Relaxed structures from a DFT study of these cases:
- MoCl5 adsorbed on a full inhibitor layer of butyltrihydroxysilane (bound by Si(nBu)(OH)3 → SiC4H11O3* + ½ H2; 5.6 per nm²) on bare TiN(100)
- the reaction MoCl5 → MoCl4* + Cl* at a full inhibitor layer of butyltrihydroxysilane (bound by Si(nBu)(OH)3 → SiC4H11O3* + ½ H2; 5.6 per nm²) on bare TiN(100)
- the reaction [C4H10O3Si]H* + MoCl5 → [C4H10O3Si]MoCl4* + HCl at a full inhibitor layer of butyltrihydroxysilane (bound by Si(nBu)(OH)3 → SiC4H11O3* + ½ H2; 5.6 per nm²) on bare TiN(100)
- MoCl5 adsorbed on a full inhibitor layer of butyltrihydroxysilane (bound by Si(nBu)(OH)3 → SiC4H11O3* + ½ H2; 5.6 per nm²), less one molecule per cell, on bare TiN(100)
- the reaction MoCl5 → MoCl4* + Cl* at a full inhibitor layer of butyltrihydroxysilane (bound by Si(nBu)(OH)3 → SiC4H11O3* + ½ H2; 5.6 per nm²), less one molecule per cell, on bare TiN(100)
- the reaction [C4H10O3Si]H* + MoCl5 → [C4H10O3Si]MoCl4* + HCl at a full inhibitor layer of butyltrihydroxysilane (bound by Si(nBu)(OH)3 → SiC4H11O3* + ½ H2; 5.6 per nm²), less one molecule per cell, on bare TiN(100)

They can include metastable forms and reference structures, such as a clean host or a free molecule. Learned potentials proposed many of the starting structures, and made any amorphous part.

A slab (C36H99N80O27Si9Ti80), relaxed in r2SCAN+rVV10 with the first 80 atoms held:
331
Lattice="13.3585 0 0 0 13.3585 0 0 0 30" pbc="T T F"
N 0 0 6
N 6.679 0 6
Ti 4.676 0.668 6
Ti 11.355 0.668 6
N 2.672 1.336 6
N 9.351 1.336 6
Ti 0.668 2.004 6
Ti 7.347 2.004 6
N 5.343 2.672 6
N 12.023 2.672 6
Ti 3.34 3.34 6
Ti 10.019 3.34 6
N 1.336 4.008 6
N 8.015 4.008 6
Ti 6.011 4.676 6
Ti 12.691 4.676 6
N 4.008 5.343 6
N 10.687 5.343 6
Ti 2.004 6.011 6
Ti 8.683 6.011 6
N 0 6.679 6
N 6.679 6.679 6
Ti 4.676 7.347 6
Ti 11.355 7.347 6
N 2.672 8.015 6
N 9.351 8.015 6
Ti 0.668 8.683 6
Ti 7.347 8.683 6
N 5.343 9.351 6
N 12.023 9.351 6
Ti 3.34 10.019 6
Ti 10.019 10.019 6
N 1.336 10.687 6
N 8.015 10.687 6
Ti 6.011 11.355 6
Ti 12.691 11.355 6
N 4.008 12.023 6
N 10.687 12.023 6
Ti 2.004 12.691 6
Ti 8.683 12.691 6
Ti 0 0 8.112
Ti 6.679 0 8.112
N 4.676 0.668 8.112
N 11.355 0.668 8.112
Ti 2.672 1.336 8.112
Ti 9.351 1.336 8.112
N 0.668 2.004 8.112
N 7.347 2.004 8.112
Ti 5.343 2.672 8.112
Ti 12.023 2.672 8.112
N 3.34 3.34 8.112
N 10.019 3.34 8.112
Ti 1.336 4.008 8.112
Ti 8.015 4.008 8.112
N 6.011 4.676 8.112
N 12.691 4.676 8.112
Ti 4.008 5.343 8.112
Ti 10.687 5.343 8.112
N 2.004 6.011 8.112
N 8.683 6.011 8.112
Ti 0 6.679 8.112
Ti 6.679 6.679 8.112
N 4.676 7.347 8.112
N 11.355 7.347 8.112
Ti 2.672 8.015 8.112
Ti 9.351 8.015 8.112
N 0.668 8.683 8.112
N 7.347 8.683 8.112
Ti 5.343 9.351 8.112
Ti 12.023 9.351 8.112
N 3.34 10.019 8.112
N 10.019 10.019 8.112
Ti 1.336 10.687 8.112
Ti 8.015 10.687 8.112
N 6.011 11.355 8.112
N 12.691 11.355 8.112
Ti 4.008 12.023 8.112
Ti 10.687 12.023 8.112
N 2.004 12.691 8.112
N 8.683 12.691 8.112
N 0.007 0 10.235
Ti 4.684 0.673 10.244
Ti 11.37 0.688 10.205
N 9.353 1.339 10.224
Ti 0.673 2.005 10.24
Ti 7.344 2.007 10.219
N 5.344 2.678 10.248
Ti 3.34 3.336 10.227
Ti 10.011 3.342 10.236
N 1.337 4.008 10.248
Ti 6.01 4.687 10.245
Ti 12.691 4.664 10.227
N 10.687 5.34 10.246
Ti 2.002 6.015 10.242
Ti 8.685 6.017 10.225
Ti 11.358 7.342 10.235
Ti 4.675 7.351 10.225
N 2.671 8.018 10.25
Ti 0.665 8.678 10.227
Ti 7.336 8.667 10.222
N 12.027 9.347 10.235
Ti 3.332 10.025 10.244
Ti 10.029 9.984 10.205
N 8.017 10.684 10.231
Ti 12.72 11.347 10.224
Ti 5.997 11.357 10.212
N 10.689 12.019 10.227
Ti 2.017 12.695 10.229
Ti 8.662 12.713 10.207
N 6.676 0.003 10.258
N 2.676 1.336 10.273
N 12.022 2.673 10.266
N 8.013 4.011 10.266
N 4.006 5.346 10.269
N 6.678 6.678 10.252
N 13.357 6.675 10.269
N 9.35 8.009 10.259
N 5.339 9.355 10.262
N 1.343 10.687 10.269
N 4.009 12.027 10.254
Ti 8.023 10.685 12.21
Ti 10.685 12.017 12.191
Ti 0 0.003 12.306
N 11.352 0.634 12.276
N 4.686 0.683 12.341
Ti 9.353 1.319 12.277
N 0.661 2.009 12.334
N 7.359 1.995 12.277
Ti 5.345 2.675 12.332
N 3.344 3.329 12.287
N 10.004 3.336 12.331
Ti 1.328 4.001 12.331
N 6.005 4.699 12.336
N 12.69 4.651 12.29
Ti 10.682 5.331 12.325
N 1.991 6.024 12.33
N 8.685 6.003 12.289
Ti 6.686 6.703 12.345
N 4.68 7.347 12.286
N 11.344 7.35 12.321
Ti 2.665 8.029 12.333
N 0.668 8.676 12.296
N 7.346 8.71 12.309
Ti 12.013 9.353 12.313
N 3.328 10.041 12.331
N 10.014 10.034 12.321
N 6.043 11.349 12.28
N 12.67 11.366 12.317
Ti 4.035 12.036 12.344
N 2.016 12.681 12.294
N 8.701 12.67 12.315
Ti 6.721 0.002 12.443
Ti 2.675 1.333 12.445
Ti 12.005 2.648 12.424
Ti 8.016 4.014 12.419
Ti 4.009 5.353 12.426
Ti 13.357 6.677 12.428
Ti 9.364 8.024 12.426
Ti 5.344 9.363 12.436
Ti 1.323 10.704 12.426
O 0.155 0.057 14.411
O 2.537 1.211 14.418
O 9.434 1.17 14.425
O 11.786 2.421 14.398
O 5.494 2.801 14.43
O 7.872 3.942 14.398
O 1.495 4.067 14.437
O 3.851 5.281 14.394
O 10.849 5.335 14.436
O 13.201 6.569 14.396
O 9.257 7.972 14.369
O 2.84 8.125 14.43
O 5.189 9.349 14.363
O 12.119 9.399 14.406
O 1.089 10.701 14.434
O 4.386 12.101 14.446
O 6.766 13.34 14.389
O 6.845 6.936 14.455
H 8.582 0.807 14.744
H 10.478 4.548 14.946
H 11.768 8.596 14.948
H 12.911 12.787 14.89
H 5.141 2.007 14.97
H 1.088 3.305 14.972
H 6.491 6.16 15.003
H 2.457 7.354 14.977
H 3.898 11.4 14.997
H 8.985 3.655 15.21
H 5.016 5.158 15.219
H 0.997 6.409 15.243
H 10.345 7.704 15.219
H 6.541 9.471 15.165
H 3.781 0.962 15.27
Si 10.537 2.045 15.343
H 12.977 2.305 15.262
Si 6.597 3.632 15.344
Si 2.604 4.896 15.349
Si 11.954 6.172 15.347
Si 7.957 7.825 15.33
Si 3.953 8.97 15.324
Si 13.179 10.267 15.313
H 2.31 10.487 15.25
Si 5.524 12.932 15.335
Si 1.275 0.847 15.355
O 7.389 9.31 15.659
O 12.29 11.637 15.706
O 4.66 0.915 15.777
O 0.486 2.224 15.798
O 9.827 3.447 15.78
O 5.884 5.042 15.768
O 1.861 6.293 15.793
O 11.213 7.568 15.776
O 3.183 10.359 15.765
H 11.364 11.493 15.924
H 7.322 1.666 16.563
H 3.403 2.953 16.573
H 12.755 4.236 16.588
H 8.746 5.901 16.556
H 4.723 7.049 16.598
H 6.529 11.107 16.612
H 2.166 12.305 16.603
H 11.853 0.449 16.655
H 0.506 8.362 16.657
H 9.496 12.898 16.72
C 10.998 1.095 16.861
C 7.094 2.695 16.87
C 3.121 3.971 16.867
C 12.453 5.251 16.87
C 8.432 6.905 16.875
C 4.458 8.079 16.86
C 0.258 9.405 16.889
C 6.116 12.087 16.87
C 1.813 13.304 16.88
H 2.72 0.473 17.204
H 8.056 3.119 17.178
H 4.059 4.436 17.192
H 0.017 5.727 17.223
H 9.353 7.379 17.234
H 5.4 8.541 17.182
H 6.992 12.674 17.187
H 1.191 9.844 17.26
C 9.858 0.264 17.463
H 11.356 1.834 17.588
H 11.586 9.115 17.606
H 9.007 0.915 17.683
H 10.531 4.704 17.716
H 6.517 6.345 17.738
H 2.507 7.66 17.711
H 4.24 11.435 17.743
H 5.222 2.19 17.839
H 1.218 3.457 17.776
H 13.317 12.657 17.808
C 11.456 5.195 18.031
C 3.465 8.082 18.027
C 12.551 9.463 17.989
C 6.17 2.671 18.089
C 2.162 3.927 18.061
C 7.464 6.787 18.055
C 5.149 11.963 18.051
C 0.865 13.208 18.078
H 11.178 6.212 18.329
H 3.261 9.116 18.333
H 12.411 10.504 18.303
H 0.536 0.853 18.376
H 5.931 3.698 18.386
H 1.918 4.95 18.373
H 7.229 7.788 18.438
H 4.825 12.961 18.373
H 11.06 12.193 18.541
C 10.23 12.879 18.746
H 8.282 4.944 18.779
H 3.032 2.159 18.91
H 12.358 3.457 18.905
H 4.206 6.268 18.898
H 13.126 7.6 18.887
H 6.099 10.234 18.895
H 1.859 11.515 18.943
H 7.076 0.925 18.958
H 9.381 12.252 19.044
C 2.764 3.171 19.24
C 12.037 4.455 19.23
C 8.053 5.94 19.178
C 3.98 7.292 19.224
C 12.923 8.629 19.209
C 5.776 11.228 19.231
C 6.809 1.943 19.269
C 1.528 12.512 19.262
H 7.754 2.441 19.524
H 3.706 3.649 19.529
H 9.016 6.364 19.481
H 6.69 11.753 19.537
H 2.441 13.055 19.532
H 12.952 4.964 19.556
H 4.933 7.717 19.556
H 0.505 9.005 19.629
H 11.507 1.021 19.67
C 10.604 0.449 19.893
H 10.899 8.228 19.871
H 9.799 1.161 20.093
H 10.16 3.807 20.1
H 6.184 5.366 20.123
H 2.044 6.814 20.078
H 3.925 10.559 20.139
H 0.907 2.578 20.197
H 13.063 11.844 20.228
H 4.98 1.356 20.275
C 11.834 8.632 20.272
C 1.843 3.083 20.449
C 11.073 4.328 20.4
C 7.147 5.807 20.394
C 2.998 7.252 20.386
C 4.836 11.092 20.421
C 5.917 1.873 20.5
C 0.62 12.388 20.477
H 11.629 9.648 20.621
H 1.589 4.078 20.823
H 10.781 5.31 20.778
H 6.944 6.782 20.844
H 2.79 8.259 20.76
H 4.538 12.073 20.8
H 10.794 13.249 20.811
H 0.327 0.013 20.85
H 5.663 2.872 20.861
H 12.113 8.03 21.139
H 11.52 3.77 21.226
H 7.601 5.174 21.16
H 3.385 6.661 21.218
H 5.302 10.543 21.242
H 6.406 1.337 21.316
H 2.312 2.53 21.266
H 1.114 11.854 21.292

A slab (C36Cl5H99MoN80O27Si9Ti80, net moment 2.9 μB), relaxed in r2SCAN+rVV10 with the first 80 atoms held:
337
Lattice="13.3585 0 0 0 13.3585 0 0 0 30" pbc="T T F"
N 0 0 6
N 6.679 0 6
Ti 4.676 0.668 6
Ti 11.355 0.668 6
N 2.672 1.336 6
N 9.351 1.336 6
Ti 0.668 2.004 6
Ti 7.347 2.004 6
N 5.343 2.672 6
N 12.023 2.672 6
Ti 3.34 3.34 6
Ti 10.019 3.34 6
N 1.336 4.008 6
N 8.015 4.008 6
Ti 6.011 4.676 6
Ti 12.691 4.676 6
N 4.008 5.343 6
N 10.687 5.343 6
Ti 2.004 6.011 6
Ti 8.683 6.011 6
N 0 6.679 6
N 6.679 6.679 6
Ti 4.676 7.347 6
Ti 11.355 7.347 6
N 2.672 8.015 6
N 9.351 8.015 6
Ti 0.668 8.683 6
Ti 7.347 8.683 6
N 5.343 9.351 6
N 12.023 9.351 6
Ti 3.34 10.019 6
Ti 10.019 10.019 6
N 1.336 10.687 6
N 8.015 10.687 6
Ti 6.011 11.355 6
Ti 12.691 11.355 6
N 4.008 12.023 6
N 10.687 12.023 6
Ti 2.004 12.691 6
Ti 8.683 12.691 6
Ti 0 0 8.112
Ti 6.679 0 8.112
N 4.676 0.668 8.112
N 11.355 0.668 8.112
Ti 2.672 1.336 8.112
Ti 9.351 1.336 8.112
N 0.668 2.004 8.112
N 7.347 2.004 8.112
Ti 5.343 2.672 8.112
Ti 12.023 2.672 8.112
N 3.34 3.34 8.112
N 10.019 3.34 8.112
Ti 1.336 4.008 8.112
Ti 8.015 4.008 8.112
N 6.011 4.676 8.112
N 12.691 4.676 8.112
Ti 4.008 5.343 8.112
Ti 10.687 5.343 8.112
N 2.004 6.011 8.112
N 8.683 6.011 8.112
Ti 0 6.679 8.112
Ti 6.679 6.679 8.112
N 4.676 7.347 8.112
N 11.355 7.347 8.112
Ti 2.672 8.015 8.112
Ti 9.351 8.015 8.112
N 0.668 8.683 8.112
N 7.347 8.683 8.112
Ti 5.343 9.351 8.112
Ti 12.023 9.351 8.112
N 3.34 10.019 8.112
N 10.019 10.019 8.112
Ti 1.336 10.687 8.112
Ti 8.015 10.687 8.112
N 6.011 11.355 8.112
N 12.691 11.355 8.112
Ti 4.008 12.023 8.112
Ti 10.687 12.023 8.112
N 2.004 12.691 8.112
N 8.683 12.691 8.112
Ti 4.679 0.678 10.232
Ti 11.358 0.672 10.227
N 9.353 1.341 10.246
Ti 0.665 2.002 10.242
Ti 7.348 2.005 10.221
Ti 3.344 3.34 10.22
Ti 10.015 3.345 10.242
N 1.337 4.004 10.249
Ti 6.018 4.674 10.228
Ti 12.689 4.668 10.23
Ti 2.003 6.01 10.229
Ti 8.694 6.015 10.233
Ti 4.676 7.338 10.215
Ti 11.354 7.35 10.244
N 2.673 8.016 10.244
Ti 0.666 8.677 10.224
Ti 7.356 8.682 10.215
Ti 3.334 10.024 10.227
Ti 10.025 10.004 10.224
N 8.018 10.691 10.213
Ti 6.009 11.369 10.205
Ti 12.699 11.351 10.238
N 4.006 12.029 10.241
Ti 2.002 12.692 10.221
Ti 8.673 12.705 10.22
N 6.677 0.01 10.255
N 2.67 1.336 10.268
N 5.346 2.676 10.252
N 12.02 2.67 10.272
N 8.018 4.012 10.271
N 4.01 5.342 10.255
N 10.691 5.344 10.252
N -0.001 6.676 10.269
N 6.687 6.68 10.255
N 9.357 8.012 10.268
N 5.341 9.352 10.251
N 12.026 9.35 10.254
N 1.337 10.684 10.264
N 10.685 12.02 10.25
N -0.001 13.356 10.251
N 6 11.362 12.223
N 11.351 0.65 12.288
N 4.672 0.69 12.315
Ti 9.346 1.33 12.327
N 0.656 2.004 12.338
N 7.352 2 12.281
N 3.352 3.323 12.266
N 10.005 3.348 12.336
Ti 1.338 4.001 12.336
N 6.015 4.703 12.302
N 12.703 4.651 12.286
Ti 10.688 5.345 12.343
N 1.998 6.019 12.302
N 8.686 6.013 12.316
Ti 6.708 6.706 12.307
N 4.689 7.332 12.264
N 11.355 7.359 12.33
Ti 2.671 8.011 12.329
N 0.679 8.666 12.283
N 7.352 8.687 12.261
N 3.34 10.032 12.319
N 10.014 10.012 12.312
Ti 8.013 10.691 12.26
N 12.688 11.357 12.315
Ti 4.026 12.035 12.332
Ti 10.674 12.013 12.325
N 2.01 12.674 12.277
N 8.671 12.704 12.291
Ti 13.349 13.343 12.337
Ti 2.669 1.327 12.45
Ti 5.343 2.684 12.351
Ti 0.013 6.676 12.449
Ti 5.325 9.356 12.395
Ti 12.033 9.363 12.354
Ti 1.345 10.688 12.439
Ti 6.696 0.027 12.524
Ti 12.014 2.649 12.459
Ti 8.016 4.018 12.473
Ti 4.034 5.356 12.482
Ti 9.36 8.03 12.513
O 3.904 5.272 14.309
O 5.212 9.15 14.311
O 6.586 0.026 14.378
O 2.522 1.183 14.377
O 11.819 2.478 14.397
O 5.502 2.848 14.435
O 1.592 4.022 14.407
O 7.842 3.982 14.38
O 10.903 5.392 14.424
O 13.27 6.548 14.378
O 9.286 7.957 14.427
O 2.84 8.056 14.416
O 1.224 10.598 14.388
O 4.291 12.106 14.391
O 9.424 1.349 14.491
O 12.269 9.436 14.466
O 0.162 13.331 14.479
H 6.2 8.068 14.59
Cl 7.535 10.72 14.559
O 6.831 7.278 14.716
Cl 10.597 11.995 14.761
H 1.162 3.265 14.948
H 3.89 11.33 14.922
H 8.909 0.661 14.96
H 5.156 2.043 14.971
H 10.487 4.62 14.967
H 2.49 7.257 14.953
H 11.866 8.653 14.988
H 13.089 12.619 15.024
H 3.746 1.032 15.24
H 13.027 2.32 15.219
H 9.018 3.727 15.216
H 1.107 6.284 15.244
H 10.466 7.721 15.248
H 2.413 10.411 15.164
Si 2.741 4.81 15.325
Si 3.987 8.853 15.323
Si 1.296 0.814 15.374
Si 10.586 2.152 15.409
Si 6.592 3.681 15.394
H 6.136 5.865 15.413
Si 12.027 6.179 15.355
Si 0.102 10.072 15.435
Si 5.385 12.918 15.371
Si 8.188 7.687 15.635
O 0.544 2.23 15.739
O 9.88 3.593 15.746
O 3.276 10.277 15.705
O 4.61 0.967 15.762
O 1.967 6.191 15.775
O 11.319 7.592 15.797
O 5.997 5.067 15.958
O 12.981 11.446 16.2
Mo 9.119 10.703 16.279
H 0.798 7.918 16.442
H 8.615 5.367 16.498
H 4.833 6.925 16.504
H 7.263 1.671 16.646
H 3.524 2.869 16.585
H 12.734 4.192 16.572
O 8.214 8.996 16.609
H 2.142 12.308 16.68
C 3.243 3.895 16.84
C 4.571 7.94 16.817
C 0.675 8.941 16.787
H 12.252 11.355 16.84
H 11.197 0.303 16.879
C 7.105 2.725 16.897
C 12.556 5.237 16.852
C 8.601 6.385 16.876
H 6.358 11.228 16.905
C 5.524 11.93 16.943
Cl 8.486 12.866 16.935
C 1.881 13.346 16.918
C 11.158 1.39 16.995
H 1.682 9.293 17.027
H 4.625 11.311 16.961
H 12.197 1.711 17.12
H 8.101 3.114 17.135
H 4.179 4.375 17.141
H 0.189 5.624 17.108
H 5.53 8.413 17.078
H 2.834 0.468 17.166
H 9.629 6.628 17.158
H 1.33 3.43 17.769
H 2.75 7.364 17.827
H 10.708 4.859 17.919
H 6.753 6.064 17.946
H 12.195 8.619 17.886
H 13.338 13.034 17.935
H 5.308 2.308 18.027
C 2.281 3.898 18.036
H 6.18 0.268 18.118
C 11.687 5.299 18.112
C 7.742 6.474 18.149
C 3.697 7.849 18.071
C 13.211 8.965 18.08
C 0.987 0.026 18.162
H 9.349 1.46 18.187
C 6.25 2.843 18.166
Cl 10.563 10.685 18.195
C 5.566 12.741 18.245
C 10.396 1.735 18.283
H 5.987 3.893 18.338
H 2.05 4.933 18.315
H 11.506 6.345 18.386
H 7.608 7.521 18.436
H 3.452 8.853 18.433
H 13.116 9.995 18.434
H 0.877 1.062 18.502
H 10.416 2.815 18.452
H 4.555 13.1 18.47
H 4.628 6.061 18.798
H 3.151 2.155 18.941
H 0.59 7.108 18.886
H 5.429 9.954 18.889
H 1.759 11.525 18.899
H 12.566 3.546 18.974
H 8.64 4.717 18.995
H 7.389 1.322 19.187
C 2.885 3.178 19.238
C 4.392 7.063 19.179
C 0.444 8.144 19.215
H 7.152 11.695 19.248
H 11.157 13.317 19.203
C 12.354 4.578 19.278
C 8.374 5.731 19.318
C 1.561 12.533 19.29
C 6.96 2.304 19.407
H 5.355 7.531 19.402
C 6.1 11.942 19.433
C 10.988 1.003 19.485
H 3.83 3.664 19.499
H 13.33 5.036 19.467
H 1.437 8.525 19.465
H 7.813 2.946 19.643
H 9.315 6.223 19.584
H 2.537 12.936 19.588
H 11.975 1.421 19.716
C 5.324 10.663 19.713
H 9.455 9.708 19.772
H 4.257 10.867 19.848
H 1.039 2.628 20.248
H 11.906 7.83 20.229
H 13.038 12.004 20.229
H 6.524 5.177 20.301
H 2.618 6.447 20.274
H 6.087 12.583 20.32
H 5.209 1.522 20.419
H 10.56 4.115 20.406
H 9.166 0.499 20.535
C 1.984 3.132 20.463
C 7.472 5.666 20.54
C 3.576 6.942 20.457
C 12.917 8.182 20.453
C 0.644 12.442 20.501
C 6.053 2.187 20.623
C 11.536 4.578 20.56
H 5.694 10.168 20.612
C 10.099 1.035 20.72
H 1.746 4.138 20.819
Cl 8.813 9.163 20.766
H 12.823 9.203 20.83
H 0.447 0.073 20.922
H 5.644 3.157 20.916
H 11.362 5.595 20.919
H 7.244 6.669 20.907
H 3.363 7.925 20.884
H 9.845 2.056 21.013
H 4.113 6.362 21.21
H 2.469 2.597 21.282
H 13.319 7.563 21.258
H 1.082 11.826 21.288
H 12.047 4.026 21.351
H 7.939 5.108 21.356
H 6.596 1.785 21.482
H 10.591 0.558 21.571
